Relaxed structures from a DFT study of HfCp(NMe2)3 adsorbed on amorphous SiO2 with 4.1 Si-CH3 per nm²

They can include metastable forms and reference structures, such as a clean host or a free molecule. Learned potentials proposed many of the starting structures, and made any amorphous part.

A slab (C17H47HfN3O54Si29), relaxed in r2SCAN+rVV10 with the first 34 atoms held:
151
Lattice="12.0481 0 0 -0.1842 12.0409 0 0 0 35" pbc="T T F"
H 6.495 8.504 5
H 1.397 2.37 5.221
H 5.891 4.253 5.189
H 11.44 11.547 5.236
O 0.269 11.591 5.618
O 0.771 2.226 5.933
O 8.161 3.645 6.092
H 10.633 4.226 6.212
Si 6.606 3.958 6.436
Si 6.571 8.685 6.449
Si 0.771 0.764 6.654
O 7.192 10.182 6.744
H 2.94 4.14 6.884
Si 9.444 3.98 7.027
O 5.941 2.668 7.147
O 7.549 7.546 7.092
O 5.076 8.57 7.086
O 2.237 0.405 7.21
O 6.488 5.182 7.481
O 9.145 0.083 7.704
O 11.695 0.874 7.784
O 9.067 5.368 7.81
O 3.884 10.753 7.875
O 9.703 2.679 7.951
Si 7.654 6.183 7.968
Si 7.948 10.878 8
Si 3.326 0.06 8.346
Si 10.2 1.178 8.301
Si 4.285 9.267 8.312
O 8.806 9.659 8.647
O 2.967 8.441 8.835
O 6.863 11.426 9.101
O 5.329 9.28 9.562
O 2.308 11.819 9.685
Si 2.995 4.303 8.335
O 2.984 5.897 8.483
O 4.469 1.165 8.659
Si 5.355 2.519 8.665
O 4.365 3.745 8.985
O 1.778 3.619 9.165
O 7.329 6.455 9.527
Si 2.85 7.031 9.595
O 6.514 2.625 9.81
O 10.333 1.083 9.901
Si 9.227 9.485 10.203
O 1.423 6.824 10.34
O 10.708 10.042 10.437
O 11.71 3.267 10.584
O 4.149 7.028 10.581
Si 1.281 3.336 10.684
O 9.045 7.974 10.714
Si 7.105 11.452 10.711
O 9.018 3.137 10.823
Si 10.441 2.329 10.934
Si 4.983 8.397 10.916
Si 7.57 2.406 11.022
Si 7.707 7.087 10.962
Si 2.029 0.318 11.133
O 7.918 0.838 11.063
O 8.209 10.357 11.092
O 1.976 1.953 11.218
O 0.343 11.852 11.359
O 6.426 7.958 11.513
O 1.661 4.597 11.669
Si 11.462 10.604 11.749
O 5.887 11.21 11.745
Si 1.175 6.157 11.805
O 3.972 9.246 11.852
O 8.069 5.987 12.066
O 0.338 9.355 12.196
O 2.799 11.663 12.25
O 10.74 1.764 12.406
O 11.725 6.205 12.436
O 7.043 2.722 12.531
O 1.961 7.198 12.8
Si 3.384 10.305 12.935
O 10.415 11.187 12.861
H 10.399 4.304 13.159
H 8.917 3.44 13.283
Si 1.167 8.545 13.327
Si 5.998 11.18 13.406
Si 10.315 0.645 13.499
Si 8.581 5.836 13.617
C 9.48 4.231 13.742
H 7.108 9.063 13.715
H 8.318 10.334 13.714
O 8.752 0.961 13.83
O 6.209 0.664 13.924
Si 7.346 1.804 13.884
H 4.216 3.555 13.943
O 2.269 9.58 13.868
H 2.456 3.473 14.002
Si 11.335 6.635 14.004
O 9.741 6.947 13.998
C 7.316 10.08 14.05
O 4.568 10.653 13.95
O 0.066 8.033 14.39
C 3.337 3.867 14.531
H 3.281 4.958 14.507
H 6.34 5.366 14.513
H 6.693 7.092 14.53
C 7.119 6.104 14.715
H 0.336 0.715 14.804
H 9.745 3.952 14.76
H 11.971 4.366 14.812
C 11.319 0.817 15.026
H 7.29 10.092 15.143
C -0.08 5.381 15.205
H 2.58 1.49 15.401
H 4.345 1.526 15.434
H 11.161 1.791 15.491
C 7.136 2.74 15.45
H 6.108 3.107 15.524
H 0.95 5.637 15.476
H 3.472 7.491 15.469
H 7.813 3.571 15.605
H 11.057 0.047 15.754
H 7.388 6.053 15.772
C 3.447 1.928 15.922
N 3.389 3.379 15.893
H 11.389 5.386 16.132
H 4.701 6.397 16.105
H 7.282 2.027 16.267
C 3.867 7.045 16.394
H 0.935 2.847 16.634
H 1.309 7.702 16.76
H 3.421 1.553 16.951
H 4.279 7.868 17
N 2.851 6.296 17.104
H 6.432 4.637 17.367
C 1.792 7.157 17.584
C 0.611 2.904 17.673
H 11.644 3.33 17.689
Hf 3.291 4.388 17.663
H 0.531 1.877 18.065
H 5.562 2.223 18.144
H 1.028 6.568 18.094
C 5.765 4.443 18.192
H 2.173 7.912 18.289
N 1.531 3.709 18.457
C 5.305 3.166 18.603
C 5.192 5.41 19.047
H 5.337 6.478 18.985
C 4.445 3.349 19.707
C 1.06 3.797 19.823
H 0.058 4.249 19.866
C 4.374 4.736 19.98
H 3.922 2.57 20.241
H 0.982 2.804 20.294
H 1.721 4.411 20.434
H 3.802 5.204 20.768

A slab (C17H47HfN3O54Si29), relaxed in r2SCAN+rVV10 with the first 34 atoms held:
151
Lattice="12.0481 0 0 -0.1842 12.0409 0 0 0 35" pbc="T T F"
H 6.495 8.504 5
H 1.397 2.37 5.221
H 5.891 4.253 5.189
H 11.44 11.547 5.236
O 0.269 11.591 5.618
O 0.771 2.226 5.933
O 8.161 3.645 6.092
H 10.633 4.226 6.212
Si 6.606 3.958 6.436
Si 6.571 8.685 6.449
Si 0.771 0.764 6.654
O 7.192 10.182 6.744
H 2.94 4.14 6.884
Si 9.444 3.98 7.027
O 5.941 2.668 7.147
O 7.549 7.546 7.092
O 5.076 8.57 7.086
O 2.237 0.405 7.21
O 6.488 5.182 7.481
O 9.145 0.083 7.704
O 11.695 0.874 7.784
O 9.067 5.368 7.81
O 3.884 10.753 7.875
O 9.703 2.679 7.951
Si 7.654 6.183 7.968
Si 7.948 10.878 8
Si 3.326 0.06 8.346
Si 10.2 1.178 8.301
Si 4.285 9.267 8.312
O 8.806 9.659 8.647
O 2.967 8.441 8.835
O 6.863 11.426 9.101
O 5.329 9.28 9.562
O 2.308 11.819 9.685
Si 2.993 4.304 8.335
O 2.981 5.898 8.482
O 4.468 1.165 8.659
Si 5.355 2.52 8.665
O 4.364 3.745 8.985
O 1.776 3.623 9.168
O 7.332 6.457 9.528
Si 2.849 7.031 9.595
O 6.516 2.63 9.807
O 10.328 1.083 9.903
Si 9.229 9.486 10.202
O 1.42 6.823 10.341
O 10.713 10.041 10.429
O 11.711 3.262 10.589
O 4.149 7.027 10.579
Si 1.282 3.336 10.687
O 9.043 7.977 10.719
Si 7.106 11.452 10.709
O 9.019 3.138 10.825
Si 10.44 2.327 10.94
Si 4.981 8.398 10.916
Si 7.566 2.415 11.024
Si 7.705 7.089 10.965
Si 2.028 0.319 11.132
O 7.901 0.844 11.076
O 8.218 10.366 11.09
O 1.982 1.954 11.215
O 0.34 11.86 11.363
O 6.424 7.961 11.515
O 1.659 4.598 11.674
Si 11.454 10.612 11.745
O 5.884 11.187 11.732
Si 1.173 6.159 11.807
O 3.961 9.242 11.846
O 8.064 5.991 12.072
O 0.333 9.367 12.2
O 2.8 11.664 12.247
O 10.734 1.768 12.416
O 11.727 6.199 12.449
O 7.041 2.751 12.528
O 1.955 7.208 12.798
O 10.39 11.194 12.841
Si 3.385 10.305 12.93
H 10.404 4.302 13.218
H 8.91 3.459 13.3
Si 1.165 8.556 13.327
Si 5.998 11.185 13.392
Si 10.294 0.645 13.502
Si 8.575 5.853 13.625
H 8.322 10.348 13.705
O 8.736 0.987 13.839
C 9.469 4.245 13.775
H 7.111 9.08 13.75
O 6.189 0.68 13.872
Si 7.323 1.822 13.879
H 4.315 3.984 13.904
O 2.269 9.587 13.869
O 4.574 10.648 13.942
Si 11.327 6.654 14.005
O 9.736 6.971 13.987
H 3.235 1.798 14.076
H 2.76 4.771 14.141
C 7.323 10.106 14.056
H 1.675 2.617 14.285
O 0.067 8.044 14.392
H 6.343 5.396 14.526
H 6.704 7.12 14.572
C 3.623 4.352 14.679
C 7.126 6.127 14.735
C 2.559 2.239 14.824
H 9.698 3.962 14.801
H 0.262 0.417 14.873
H 11.974 4.398 14.897
C 11.283 0.743 15.044
H 7.305 10.146 15.149
H 4.111 5.166 15.214
C 11.929 5.426 15.254
H 2.225 1.435 15.486
H 11.314 1.753 15.457
C 7.068 2.739 15.451
H 6.018 3.04 15.512
N 3.22 3.296 15.577
H 7.694 3.61 15.613
H 0.888 5.715 15.563
H 10.85 0.082 15.798
H 4.514 0.702 15.804
H 7.405 6.053 15.788
H 11.298 5.446 16.146
H 7.239 2.034 16.269
C 4.712 0.3 16.795
H 5.796 0.109 16.862
H 4.028 11.364 16.872
H 5.526 5.133 17.011
H 3.044 6.149 17.184
H 11.421 2.826 17.541
Hf 3.254 2.955 17.594
N 4.269 1.207 17.833
H 0.468 4.191 17.773
C 4.82 4.951 17.807
H 0.165 0.571 17.904
C 3.511 5.487 17.899
N 1.356 2.309 18.066
C 0.218 3.196 18.145
H 1.837 0.297 18.424
C 0.99 0.979 18.508
C 5.041 4.132 18.937
C 4.62 0.697 19.142
H 5.938 3.569 19.149
C 2.919 4.988 19.078
H 11.892 3.304 19.178
H 5.711 0.599 19.263
H 4.002 11.742 19.313
H 1.923 5.201 19.434
H 0.647 0.974 19.556
C 3.862 4.145 19.718
H 4.251 1.351 19.936
H 3.702 3.613 20.645

A slab (C17H47HfN3O54Si29), relaxed in r2SCAN+rVV10 with the first 34 atoms held:
151
Lattice="12.0481 0 0 -0.1842 12.0409 0 0 0 35" pbc="T T F"
H 6.495 8.504 5
H 1.397 2.37 5.221
H 5.891 4.253 5.189
H 11.44 11.547 5.236
O 0.269 11.591 5.618
O 0.771 2.226 5.933
O 8.161 3.645 6.092
H 10.633 4.226 6.212
Si 6.606 3.958 6.436
Si 6.571 8.685 6.449
Si 0.771 0.764 6.654
O 7.192 10.182 6.744
H 2.94 4.14 6.884
Si 9.444 3.98 7.027
O 5.941 2.668 7.147
O 7.549 7.546 7.092
O 5.076 8.57 7.086
O 2.237 0.405 7.21
O 6.488 5.182 7.481
O 9.145 0.083 7.704
O 11.695 0.874 7.784
O 9.067 5.368 7.81
O 3.884 10.753 7.875
O 9.703 2.679 7.951
Si 7.654 6.183 7.968
Si 7.948 10.878 8
Si 3.326 0.06 8.346
Si 10.2 1.178 8.301
Si 4.285 9.267 8.312
O 8.806 9.659 8.647
O 2.967 8.441 8.835
O 6.863 11.426 9.101
O 5.329 9.28 9.562
O 2.308 11.819 9.685
Si 2.994 4.305 8.336
O 2.985 5.899 8.478
O 4.468 1.165 8.659
Si 5.355 2.519 8.665
O 4.365 3.746 8.985
O 1.779 3.63 9.176
O 7.332 6.455 9.527
Si 2.85 7.03 9.594
O 6.514 2.626 9.809
O 10.332 1.084 9.901
Si 9.229 9.487 10.203
O 1.424 6.817 10.343
O 10.71 10.044 10.44
O 11.712 3.266 10.591
O 4.15 7.026 10.579
Si 1.283 3.337 10.693
O 9.046 7.976 10.715
Si 7.107 11.454 10.709
O 9.018 3.141 10.818
Si 10.439 2.33 10.936
Si 4.985 8.395 10.915
Si 7.57 2.411 11.023
Si 7.71 7.088 10.963
Si 2.029 0.319 11.133
O 7.915 0.842 11.066
O 8.211 10.361 11.092
O 1.982 1.953 11.218
O 0.341 11.858 11.361
O 6.427 7.957 11.513
O 1.659 4.594 11.688
O 5.884 11.205 11.735
Si 1.174 6.157 11.81
Si 11.457 10.612 11.754
O 3.971 9.241 11.851
O 8.075 5.99 12.069
O 0.337 9.365 12.203
O 2.8 11.659 12.246
O 10.726 1.768 12.409
O 11.723 6.205 12.444
O 7.047 2.734 12.53
O 1.955 7.202 12.803
Si 3.384 10.301 12.931
O 10.406 11.194 12.86
H 10.404 4.309 13.179
H 8.925 3.441 13.298
Si 1.166 8.551 13.331
Si 6.002 11.184 13.393
Si 10.305 0.651 13.507
Si 8.575 5.839 13.623
H 7.116 9.073 13.683
H 8.322 10.347 13.712
O 8.738 0.966 13.839
C 9.482 4.238 13.756
O 6.192 0.674 13.898
Si 7.334 1.814 13.886
O 2.275 9.579 13.872
O 4.572 10.653 13.942
Si 11.329 6.646 14.005
O 9.737 6.951 14.007
C 7.32 10.085 14.037
O 0.066 8.038 14.395
H 6.305 5.422 14.451
H 6.737 7.126 14.593
C 7.112 6.108 14.716
H 0.329 0.724 14.813
H 9.739 3.963 14.778
H -0.042 4.383 14.845
H 3.958 0.906 14.932
C 11.31 0.815 15.029
H 7.285 10.08 15.129
H 2.918 3.352 15.203
C -0.078 5.403 15.225
C 7.099 2.757 15.443
H 11.151 1.782 15.51
H 6.097 3.196 15.461
H 0.938 5.702 15.491
H 7.818 3.546 15.639
C 3.209 1.196 15.653
H 11.053 0.036 15.75
C 2.659 2.489 15.799
H 7.352 5.968 15.772
H 11.379 5.407 16.144
H 7.132 2.045 16.272
H 5.106 11.642 16.27
H 4.66 5.591 16.467
C 2.618 0.358 16.631
H 2.649 11.351 16.777
H 6.778 11.834 16.812
C 1.738 2.459 16.872
H 3.041 4.984 16.859
H 1.163 3.295 17.245
C 5.74 11.683 17.152
C 4.034 5.167 17.267
C 1.707 1.137 17.385
H 5.713 10.696 17.641
H 6.597 4.681 17.709
N 4.606 3.959 17.819
Hf 3.942 2.032 17.976
H 3.937 5.946 18.039
N 5.506 0.689 18.06
H 1.099 0.79 18.206
C 5.888 4.253 18.434
H 6.35 3.352 18.845
H 7.413 0.946 18.96
C 6.375 0.685 19.226
H 5.782 4.978 19.256
H 6.224 11.729 19.692
H 6.028 1.391 19.981
N 3.447 2.054 19.954
H 3.226 11.992 19.99
H 3.362 4.119 20.279
C 3.145 0.804 20.622
C 3.113 3.187 20.787
H 2.077 0.716 20.877
H 2.041 3.211 21.04
H 3.71 0.705 21.561
H 3.663 3.158 21.74

A slab (C17H47HfN3O54Si29), relaxed in r2SCAN+rVV10 with the first 34 atoms held:
151
Lattice="12.0481 0 0 -0.1842 12.0409 0 0 0 35" pbc="T T F"
H 6.495 8.504 5
H 1.397 2.37 5.221
H 5.891 4.253 5.189
H 11.44 11.547 5.236
O 0.269 11.591 5.618
O 0.771 2.226 5.933
O 8.161 3.645 6.092
H 10.633 4.226 6.212
Si 6.606 3.958 6.436
Si 6.571 8.685 6.449
Si 0.771 0.764 6.654
O 7.192 10.182 6.744
H 2.94 4.14 6.884
Si 9.444 3.98 7.027
O 5.941 2.668 7.147
O 7.549 7.546 7.092
O 5.076 8.57 7.086
O 2.237 0.405 7.21
O 6.488 5.182 7.481
O 9.145 0.083 7.704
O 11.695 0.874 7.784
O 9.067 5.368 7.81
O 3.884 10.753 7.875
O 9.703 2.679 7.951
Si 7.654 6.183 7.968
Si 7.948 10.878 8
Si 3.326 0.06 8.346
Si 10.2 1.178 8.301
Si 4.285 9.267 8.312
O 8.806 9.659 8.647
O 2.967 8.441 8.835
O 6.863 11.426 9.101
O 5.329 9.28 9.562
O 2.308 11.819 9.685
Si 2.997 4.305 8.335
O 2.987 5.899 8.484
O 4.469 1.165 8.659
Si 5.356 2.519 8.666
O 4.366 3.745 8.985
O 1.779 3.625 9.167
O 7.331 6.459 9.525
Si 2.85 7.032 9.596
O 6.514 2.625 9.811
O 10.334 1.084 9.901
Si 9.224 9.488 10.204
O 1.421 6.824 10.341
O 10.701 10.058 10.435
O 11.712 3.271 10.582
O 4.147 7.031 10.585
Si 1.283 3.34 10.685
O 9.047 7.977 10.716
Si 7.104 11.456 10.712
O 9.02 3.141 10.815
Si 10.442 2.333 10.931
Si 4.986 8.398 10.918
Si 7.573 2.41 11.023
Si 7.71 7.087 10.962
Si 2.03 0.324 11.131
O 7.919 0.841 11.065
O 8.204 10.357 11.094
O 1.982 1.959 11.216
O 0.342 11.866 11.357
O 6.428 7.957 11.514
O 1.659 4.6 11.674
Si 11.459 10.618 11.744
O 5.884 11.217 11.745
Si 1.171 6.159 11.806
O 3.977 9.248 11.857
O 8.076 5.981 12.058
O 0.341 9.366 12.176
O 2.8 11.668 12.246
O 10.739 1.769 12.403
O 11.723 6.205 12.443
O 7.056 2.732 12.532
O 1.954 7.206 12.8
Si 3.386 10.312 12.932
O 10.421 11.195 12.867
H 10.427 4.313 13.155
H 8.954 3.433 13.277
Si 1.16 8.559 13.313
Si 5.996 11.193 13.407
Si 10.32 0.656 13.503
Si 8.58 5.824 13.612
C 9.507 4.233 13.735
H 7.088 9.07 13.737
H 8.311 10.33 13.707
O 8.758 0.969 13.841
O 6.211 0.678 13.919
Si 7.351 1.818 13.89
H 4.088 3.652 13.882
O 2.263 9.59 13.86
Si 11.319 6.655 14
O 9.725 6.955 13.991
O 4.564 10.666 13.952
C 7.31 10.09 14.055
H 2.354 3.56 14.193
H 6.31 5.375 14.387
O 0.049 8.057 14.37
H 3.213 5.085 14.455
C 3.294 4 14.564
H 6.731 7.077 14.577
C 7.106 6.057 14.693
H 0.359 0.719 14.773
H 9.768 3.957 14.754
H 0.004 4.423 14.843
C 11.348 0.839 15.015
H 3.553 7.373 15.002
H 7.295 10.118 15.148
C 11.937 5.429 15.244
H 4.298 1.721 15.348
H 11.212 1.824 15.466
C 7.144 2.752 15.454
H 6.155 3.218 15.503
H 0.865 5.76 15.609
H 7.887 3.515 15.661
H 11.09 0.084 15.76
H 2.588 1.733 15.792
H 7.304 5.892 15.753
H 4.739 6.34 15.812
N 3.555 3.617 15.938
C 3.571 2.17 16.039
C 4.008 7.142 15.975
H 11.265 5.375 16.104
H 7.188 2.013 16.259
H 4.575 8.027 16.298
H 1.597 8.197 16.396
H 3.835 1.839 17.046
N 3.02 6.744 16.967
C 2.124 7.831 17.286
Hf 3.495 4.875 17.576
H 1.068 2.847 17.739
H 2.674 8.687 17.706
H 1.378 7.518 18.014
H 5.814 3.022 18.129
H 7.272 4.011 18.226
N 5.451 5.089 18.187
H 0.402 5.401 18.22
C 1.554 3.513 18.437
H 7.019 6.481 18.463
H 5.382 7.162 18.499
C 6.228 3.935 18.569
C 1.207 4.857 18.689
C 5.981 6.294 18.783
C 2.684 3.203 19.234
H 3.194 2.251 19.272
C 2.111 5.376 19.65
H 6.26 3.794 19.664
H 5.995 6.242 19.886
C 3.02 4.353 19.99
H 2.119 6.383 20.037
H 3.842 4.435 20.685

A slab (C6H24O54Si29), relaxed in r2SCAN+rVV10 with the first 34 atoms held:
113
Lattice="12.0481 0 0 -0.1842 12.0409 0 0 0 28" pbc="T T F"
H 6.495 8.504 5
H 1.397 2.37 5.221
H 5.891 4.253 5.189
H 11.44 11.547 5.236
O 0.269 11.591 5.618
O 0.771 2.226 5.933
O 8.161 3.645 6.092
H 10.633 4.226 6.212
Si 6.606 3.958 6.436
Si 6.571 8.685 6.449
Si 0.771 0.764 6.654
O 7.192 10.182 6.744
H 2.94 4.14 6.884
Si 9.444 3.98 7.027
O 5.941 2.668 7.147
O 7.549 7.546 7.092
O 5.076 8.57 7.086
O 2.237 0.405 7.21
O 6.488 5.182 7.481
O 9.145 0.083 7.704
O 11.695 0.874 7.784
O 9.067 5.368 7.81
O 3.884 10.753 7.875
O 9.703 2.679 7.951
Si 7.654 6.183 7.968
Si 7.948 10.878 8
Si 3.326 0.06 8.346
Si 10.2 1.178 8.301
Si 4.285 9.267 8.312
O 8.806 9.659 8.647
O 2.967 8.441 8.835
O 6.863 11.426 9.101
O 5.329 9.28 9.562
O 2.308 11.819 9.685
Si 2.997 4.306 8.335
O 2.989 5.9 8.479
O 4.469 1.165 8.658
Si 5.356 2.518 8.666
O 4.366 3.745 8.985
O 1.779 3.631 9.171
O 7.33 6.456 9.527
Si 2.849 7.031 9.594
O 6.513 2.623 9.813
O 10.332 1.085 9.901
Si 9.223 9.486 10.204
O 1.421 6.817 10.337
O 10.702 10.048 10.439
O 11.709 3.27 10.582
O 4.147 7.028 10.582
Si 1.28 3.34 10.688
O 9.044 7.975 10.716
Si 7.104 11.454 10.711
O 9.016 3.141 10.82
Si 10.439 2.333 10.932
Si 4.981 8.397 10.916
Si 7.57 2.407 11.025
Si 7.705 7.088 10.963
Si 2.027 0.32 11.131
O 7.921 0.839 11.066
O 8.204 10.356 11.093
O 1.976 1.956 11.214
O 0.338 11.861 11.355
O 6.424 7.959 11.513
O 1.652 4.596 11.683
Si 11.458 10.613 11.748
O 5.883 11.217 11.743
Si 1.168 6.158 11.805
O 3.969 9.248 11.847
O 8.064 5.989 12.069
O 0.337 9.365 12.192
O 2.793 11.663 12.248
O 10.734 1.773 12.406
O 11.717 6.209 12.438
O 7.051 2.724 12.536
O 1.95 7.203 12.798
Si 3.383 10.306 12.931
O 10.414 11.197 12.864
H 10.396 4.317 13.172
H 8.919 3.446 13.294
Si 1.163 8.553 13.324
Si 5.996 11.187 13.404
Si 10.318 0.655 13.504
Si 8.567 5.843 13.623
H 7.112 9.071 13.704
H 8.318 10.346 13.707
O 8.757 0.97 13.848
C 9.476 4.242 13.753
O 6.208 0.669 13.926
Si 7.345 1.808 13.891
O 2.268 9.583 13.865
O 4.567 10.655 13.945
Si 11.321 6.653 13.998
O 9.727 6.958 13.998
C 7.318 10.087 14.043
O 0.057 8.046 14.384
H 6.297 5.426 14.453
H 6.73 7.127 14.592
C 7.105 6.109 14.718
H 0.353 0.713 14.786
H 9.737 3.966 14.773
H -0.048 4.397 14.833
C 11.34 0.826 15.02
H 7.293 10.095 15.135
C 11.954 5.412 15.222
H 11.197 1.802 15.488
C 7.119 2.744 15.456
H 6.107 3.154 15.483
H 0.916 5.712 15.507
H 7.82 3.549 15.646
H 11.079 0.058 15.751
H 7.344 5.973 15.774
H 11.35 5.405 16.132
H 7.194 2.02 16.271
